Relaxed structures from a DFT study of the gas-phase ligand exchange MoF5 + Si2H6 → MoHF4 + SiH3SiH2F

They can include metastable forms and fragments. Learned potentials proposed many of the starting structures.

The products' complex (5 F, 6 H, 1 Mo and 2 Si atoms, doublet), relaxed in ωB97X-D3(BJ):
14
pbc="F F F"
Mo -1.942 0.739 -0.398
F -2.84 2.309 0.07
F 0.31 1.391 0.327
F -1.905 0.224 1.331
F -1.259 1.557 -1.856
F -1.004 -0.838 -0.877
Si 1.672 0.538 -0.07
H 1.792 0.651 -1.541
H -3.364 0.098 -0.951
H 2.765 1.297 0.584
Si 1.46 -1.653 0.712
H 2.722 -2.001 1.421
H 1.264 -2.591 -0.418
H 0.329 -1.72 1.668
